Relaxed structures: Pm-3m Pd3Sn(100) on Fm-3m Cu(111)

5 cells of Pd3Sn(100) on 15 of Cu(111), with [02-1] along [3-41]; the film is strained by +3.9% and −0.1% in the plane and −2.0% along its normal. The learned potential PET-MAD placed the film on the substrate, for up to three pairs of terminations. DFT then relaxed up to 6 Å on each side of the interface, with the rest of the substrate held and the rest of the film rigid, and the same atoms of each slab alone.

The interface (90 Cu, 45 Pd and 15 Sn atoms), relaxed in r2SCAN+rVV10:
150
Lattice="-2.5239 8.7432 0 -8.8338 -2.1858 0 0 0 35.84" pbc="T T F"
Cu -7.571 -1.462 6.933
Cu -8.833 0.724 6.933
Cu -6.309 0.724 6.933
Cu -3.785 0.724 6.933
Cu -1.261 0.724 6.933
Cu -10.095 2.909 6.933
Cu -7.571 2.909 6.933
Cu -5.047 2.909 6.933
Cu -2.523 2.909 6.933
Cu -8.833 5.095 6.933
Cu -6.309 5.095 6.933
Cu -3.785 5.095 6.933
Cu -7.571 7.281 6.933
Cu -5.047 7.281 6.933
Cu -2.523 7.281 6.933
Cu -8.834 -0.734 8.96
Cu -6.31 -0.734 8.96
Cu -3.786 -0.734 8.96
Cu -7.572 1.452 8.96
Cu -5.048 1.452 8.96
Cu -2.524 1.452 8.96
Cu -8.834 3.638 8.96
Cu -6.31 3.638 8.96
Cu -3.786 3.638 8.96
Cu -1.262 3.638 8.96
Cu -10.096 5.823 8.96
Cu -7.572 5.824 8.96
Cu -5.048 5.824 8.96
Cu -2.524 5.824 8.96
Cu -3.786 8.009 8.96
Cu -8.829 -2.184 10.993
Cu -7.567 0.002 10.993
Cu -5.043 0.002 10.993
Cu -2.519 0.002 10.993
Cu -8.829 2.188 10.993
Cu -6.305 2.188 10.993
Cu -3.781 2.188 10.993
Cu -1.257 2.188 10.993
Cu -10.091 4.374 10.993
Cu -7.567 4.374 10.993
Cu -5.043 4.374 10.993
Cu -2.519 4.374 10.993
Cu -8.829 6.559 10.993
Cu -6.305 6.559 10.993
Cu -3.781 6.559 10.993
Cu -7.565 -1.437 13.046
Cu -10.089 2.905 13.021
Cu -7.558 2.901 13.035
Cu -5.027 2.902 13.033
Cu -8.83 5.096 13.015
Cu -6.309 5.096 13.011
Cu -3.781 5.092 13.029
Cu -7.572 7.299 13.03
Cu -5.048 7.295 13.016
Cu -2.529 7.288 13.008
Cu -8.808 0.729 13.063
Cu -6.282 0.738 13.074
Cu -3.765 0.748 13.073
Cu -1.249 0.748 13.069
Cu -2.495 2.907 13.055
Cu -8.816 3.63 15.033
Cu -6.278 3.622 15.035
Cu -10.106 5.821 15.012
Cu -7.577 5.832 15.03
Cu -5.056 5.841 15.023
Cu -2.516 5.834 15.035
Cu -3.796 8.01 15.047
Cu -6.3 -0.718 15.12
Cu -3.787 -0.724 15.06
Cu -7.534 1.444 15.139
Cu -3.749 3.612 15.06
Cu -1.224 3.625 15.104
Cu -8.814 -0.713 15.16
Cu -5.012 1.471 15.184
Cu -2.497 1.476 15.198
Cu -7.487 4.383 17.007
Cu -4.985 4.415 16.983
Cu -2.501 4.427 17.033
Cu -2.524 -0.078 17.103
Cu -8.828 2.244 17.106
Cu -10.032 4.363 17.059
Cu -8.913 6.493 17.058
Cu -6.374 6.532 17.082
Cu -3.793 6.521 17.085
Cu -2.558 8.652 17.053
Cu -4.995 -0.039 17.175
Cu -6.334 2.243 17.249
Cu -7.506 -0.016 17.273
Cu -3.784 2.227 17.373
Cu -1.204 2.193 17.413
Pd -8.402 4.132 19.247
Pd -2.394 6.591 19.243
Pd -5.195 6.836 19.246
Pd -8.473 -1.463 19.311
Pd -2.596 0.926 19.339
Pd -8.381 1.296 19.317
Pd -2.475 3.686 19.342
Pd -5.46 3.899 19.286
Pd -8.052 7.049 19.263
Pd -5.497 1.107 19.35
Sn -6.775 5.475 21.094
Pd -4.075 -0.433 21.23
Sn -6.976 -0.218 21.19
Pd -1.058 2.201 21.243
Sn -4.015 2.435 21.184
Pd -6.947 2.654 21.227
Sn -9.829 2.864 21.159
Pd -3.898 5.263 21.181
Pd -9.65 5.705 21.182
Sn -3.708 8.113 21.153
Pd -8.523 -1.52 23.138
Pd -2.596 0.895 23.144
Pd -5.504 1.115 23.127
Pd -2.482 3.739 23.126
Pd -5.39 3.957 23.132
Pd -8.289 4.182 23.133
Pd -2.352 6.574 23.115
Pd -5.245 6.787 23.131
Pd -8.144 7.007 23.134
Pd -8.407 1.33 23.155
Sn -7.016 -0.201 25.041
Sn -3.987 2.422 25.041
Sn -9.792 2.859 25.041
Sn -6.764 5.482 25.041
Sn -3.735 8.105 25.041
Pd -4.117 -0.418 25.08
Pd -1.089 2.205 25.08
Pd -6.894 2.642 25.08
Pd -3.865 5.265 25.08
Pd -9.67 5.702 25.08
Pd -8.528 -1.508 27.02
Pd -2.598 0.894 27.027
Pd -5.5 1.115 27.02
Pd -8.403 1.331 27.027
Pd -2.471 3.738 27.02
Pd -5.375 3.954 27.027
Pd -8.276 4.175 27.02
Pd -2.346 6.577 27.027
Pd -5.247 6.798 27.02
Pd -8.151 7.015 27.027
Pd -4.111 -0.417 28.93
Sn -7.013 -0.199 28.905
Pd -1.083 2.206 28.93
Sn -3.984 2.424 28.905
Pd -6.888 2.643 28.93
Sn -9.789 2.861 28.905
Pd -3.859 5.266 28.93
Sn -6.761 5.484 28.905
Pd -9.664 5.703 28.93
Sn -3.732 8.107 28.905

The strained slab of Pm-3m Pd3Sn(100) alone (45 Pd and 15 Sn atoms), relaxed in r2SCAN+rVV10:
60
Lattice="-2.5239 8.7432 0 -8.8338 -2.1858 0 0 0 23.04" pbc="T T F"
Pd -8.535 -1.509 6.737
Pd -2.603 0.895 6.735
Pd -5.506 1.112 6.736
Pd -8.407 1.332 6.732
Pd -2.478 3.736 6.74
Pd -5.38 3.955 6.733
Pd -8.283 4.173 6.742
Pd -2.349 6.577 6.733
Pd -5.253 6.798 6.739
Pd -8.155 7.013 6.732
Sn -7.019 -0.199 8.5
Sn -3.993 2.424 8.501
Sn -9.796 2.861 8.502
Sn -6.767 5.485 8.502
Sn -3.737 8.108 8.502
Pd -4.12 -0.416 8.617
Pd -1.087 2.207 8.617
Pd -6.893 2.642 8.617
Pd -3.867 5.268 8.617
Pd -9.672 5.706 8.618
Pd -8.536 -1.508 10.529
Pd -2.604 0.895 10.527
Pd -5.507 1.114 10.529
Pd -8.409 1.332 10.529
Pd -2.479 3.737 10.527
Pd -5.38 3.955 10.529
Pd -8.283 4.174 10.526
Pd -2.35 6.577 10.528
Pd -5.254 6.798 10.528
Pd -8.155 7.014 10.529
Sn -7.019 -0.198 12.423
Sn -3.99 2.425 12.423
Sn -9.795 2.862 12.423
Sn -6.767 5.485 12.423
Sn -3.738 8.108 12.423
Pd -4.12 -0.415 12.463
Pd -1.092 2.208 12.463
Pd -6.897 2.645 12.463
Pd -3.868 5.268 12.463
Pd -9.673 5.705 12.463
Pd -8.531 -1.505 14.402
Pd -2.601 0.897 14.41
Pd -5.503 1.118 14.402
Pd -8.406 1.334 14.41
Pd -2.474 3.741 14.402
Pd -5.378 3.957 14.41
Pd -8.279 4.178 14.402
Pd -2.349 6.58 14.41
Pd -5.25 6.801 14.402
Pd -8.154 7.017 14.41
Pd -4.114 -0.414 16.313
Sn -7.016 -0.196 16.288
Pd -1.086 2.209 16.313
Sn -3.987 2.427 16.288
Pd -6.891 2.646 16.313
Sn -9.792 2.864 16.288
Pd -3.862 5.269 16.313
Sn -6.764 5.487 16.288
Pd -9.667 5.706 16.313
Sn -3.735 8.11 16.288

The interface (90 Cu, 45 Pd and 15 Sn atoms), relaxed in r2SCAN+rVV10:
150
Lattice="-2.5239 8.7432 0 -8.8338 -2.1858 0 0 0 35.84" pbc="T T F"
Cu -7.571 -1.462 6.885
Cu -8.833 0.724 6.885
Cu -6.309 0.724 6.885
Cu -3.785 0.724 6.885
Cu -1.261 0.724 6.885
Cu -10.095 2.909 6.885
Cu -7.571 2.909 6.885
Cu -5.047 2.909 6.885
Cu -2.523 2.909 6.885
Cu -8.833 5.095 6.885
Cu -6.309 5.095 6.885
Cu -3.785 5.095 6.885
Cu -7.571 7.281 6.885
Cu -5.047 7.281 6.885
Cu -2.523 7.281 6.885
Cu -8.834 -0.734 8.913
Cu -6.31 -0.734 8.913
Cu -3.786 -0.734 8.913
Cu -7.572 1.452 8.913
Cu -5.048 1.452 8.913
Cu -2.524 1.452 8.913
Cu -8.834 3.638 8.913
Cu -6.31 3.638 8.913
Cu -3.786 3.638 8.913
Cu -1.262 3.638 8.913
Cu -10.096 5.823 8.913
Cu -7.572 5.824 8.913
Cu -5.048 5.824 8.913
Cu -2.524 5.824 8.913
Cu -3.786 8.009 8.913
Cu -8.829 -2.184 10.945
Cu -7.567 0.002 10.945
Cu -5.043 0.002 10.945
Cu -2.519 0.002 10.945
Cu -8.829 2.188 10.945
Cu -6.305 2.188 10.945
Cu -3.781 2.188 10.945
Cu -1.257 2.188 10.945
Cu -10.091 4.374 10.945
Cu -7.567 4.374 10.945
Cu -5.043 4.374 10.945
Cu -2.519 4.374 10.945
Cu -8.829 6.559 10.945
Cu -6.305 6.559 10.945
Cu -3.781 6.559 10.945
Cu -7.553 -1.457 13.016
Cu -8.831 0.724 12.987
Cu -6.303 0.719 12.99
Cu -3.776 0.725 12.995
Cu -1.245 0.722 12.991
Cu -10.101 2.915 12.977
Cu -7.574 2.915 12.965
Cu -5.049 2.908 12.977
Cu -2.523 2.912 12.978
Cu -8.827 5.119 13.007
Cu -6.311 5.11 13
Cu -3.789 5.112 12.971
Cu -7.552 7.289 13.004
Cu -5.031 7.3 13.023
Cu -2.513 7.302 13.013
Cu -8.816 -0.745 15.041
Cu -5.042 1.444 15.021
Cu -2.496 1.447 15.008
Cu -7.564 1.466 15.005
Cu -8.85 3.639 14.988
Cu -6.315 3.632 14.994
Cu -1.263 3.642 15.011
Cu -3.801 3.657 14.986
Cu -5.052 5.835 15.041
Cu -2.531 5.834 15.008
Cu -6.276 -0.747 15.065
Cu -3.764 -0.723 15.092
Cu -10.082 5.842 15.119
Cu -7.563 5.85 15.088
Cu -3.761 8.028 15.117
Cu -7.553 0.033 16.999
Cu -8.815 2.164 17.049
Cu -3.737 2.205 16.963
Cu -1.224 2.219 17.026
Cu -7.609 4.312 16.975
Cu -2.567 4.348 17.02
Cu -5.048 0.03 17.125
Cu -6.263 2.182 17.063
Cu -10.103 4.3 17.065
Cu -5.105 4.345 17.055
Cu -3.771 6.508 17.069
Cu -2.518 0.045 17.17
Cu -6.277 6.554 17.19
Cu -8.805 6.534 17.265
Cu -11.352 6.556 17.299
Pd -7.44 -0.813 19.337
Pd -4.588 1.827 19.277
Pd -1.362 4.523 19.26
Pd -7.077 4.995 19.305
Pd -4.202 7.572 19.334
Sn -7.378 2.088 19.426
Sn -4.232 4.733 19.435
Sn -4.554 -0.98 19.473
Sn -1.562 1.613 19.462
Sn -10.091 5.178 19.469
Pd -2.927 3.176 21.244
Pd -0.148 0.123 21.327
Pd -3.075 0.349 21.321
Pd -5.978 0.559 21.324
Pd -8.863 0.772 21.286
Pd -5.813 3.407 21.294
Pd -8.693 3.631 21.268
Pd -2.766 6.03 21.306
Pd -5.661 6.246 21.344
Pd -8.573 6.456 21.341
Pd -7.472 -0.748 23.244
Pd -4.431 1.89 23.232
Pd -1.399 4.49 23.218
Pd -7.201 4.917 23.241
Pd -4.17 7.562 23.249
Sn -4.559 -0.966 23.306
Sn -1.537 1.663 23.291
Sn -7.338 2.094 23.283
Sn -4.295 4.708 23.287
Sn -10.102 5.144 23.298
Pd -0.139 0.126 25.199
Pd -3.043 0.343 25.2
Pd -5.944 0.563 25.199
Pd -8.848 0.78 25.2
Pd -2.915 3.186 25.199
Pd -5.819 3.403 25.2
Pd -8.72 3.623 25.199
Pd -2.79 6.026 25.2
Pd -5.691 6.246 25.199
Pd -8.595 6.463 25.2
Pd -7.456 -0.748 27.108
Pd -4.427 1.875 27.108
Pd -1.399 4.498 27.108
Pd -7.204 4.936 27.108
Pd -4.175 7.559 27.108
Sn -4.556 -0.97 27.192
Sn -1.527 1.653 27.192
Sn -7.332 2.09 27.192
Sn -4.303 4.713 27.192
Sn -10.108 5.151 27.192
Pd -0.133 0.125 28.986
Pd -3.041 0.342 28.973
Pd -5.938 0.562 28.986
Pd -8.847 0.779 28.973
Pd -2.91 3.185 28.986
Pd -5.818 3.402 28.973
Pd -8.715 3.623 28.986
Pd -2.789 6.025 28.973
Pd -5.686 6.245 28.986
Pd -8.594 6.463 28.973

The strained slab of Pm-3m Pd3Sn(100) alone (45 Pd and 15 Sn atoms), relaxed in r2SCAN+rVV10:
60
Lattice="-2.5239 8.7432 0 -8.8338 -2.1858 0 0 0 23.04" pbc="T T F"
Pd -7.46 -0.748 6.709
Pd -4.434 1.876 6.71
Pd -1.409 4.499 6.71
Pd -7.208 4.937 6.71
Pd -4.187 7.557 6.71
Sn -4.561 -0.967 6.815
Sn -1.534 1.657 6.813
Sn -7.337 2.094 6.813
Sn -4.309 4.717 6.814
Sn -10.114 5.154 6.813
Pd -0.145 0.127 8.631
Pd -5.949 0.564 8.635
Pd -8.852 0.782 8.649
Pd -2.921 3.187 8.636
Pd -8.725 3.624 8.632
Pd -5.697 6.247 8.638
Pd -3.047 0.346 8.652
Pd -5.823 3.405 8.651
Pd -2.795 6.029 8.651
Pd -8.6 6.465 8.652
Pd -7.465 -0.747 10.541
Pd -4.435 1.876 10.542
Pd -1.405 4.499 10.541
Pd -7.213 4.935 10.542
Pd -4.181 7.56 10.541
Sn -4.562 -0.966 10.672
Sn -1.533 1.657 10.671
Sn -7.339 2.094 10.671
Sn -4.31 4.717 10.672
Sn -10.115 5.154 10.671
Pd -0.145 0.128 12.527
Pd -3.049 0.345 12.529
Pd -5.95 0.565 12.527
Pd -8.854 0.782 12.529
Pd -2.921 3.188 12.527
Pd -5.825 3.405 12.529
Pd -8.726 3.625 12.527
Pd -2.796 6.028 12.529
Pd -5.697 6.248 12.527
Pd -8.601 6.465 12.529
Pd -7.462 -0.745 14.437
Pd -4.433 1.878 14.437
Pd -1.405 4.501 14.437
Pd -7.21 4.938 14.437
Pd -4.181 7.561 14.437
Sn -4.561 -0.967 14.521
Sn -1.533 1.655 14.521
Sn -7.338 2.093 14.521
Sn -4.309 4.716 14.521
Sn -10.114 5.153 14.521
Pd -0.139 0.128 16.314
Pd -3.047 0.345 16.302
Pd -5.944 0.565 16.314
Pd -8.852 0.782 16.302
Pd -2.916 3.188 16.314
Pd -5.824 3.405 16.302
Pd -8.721 3.625 16.314
Pd -2.795 6.028 16.302
Pd -5.692 6.248 16.314
Pd -8.6 6.465 16.302
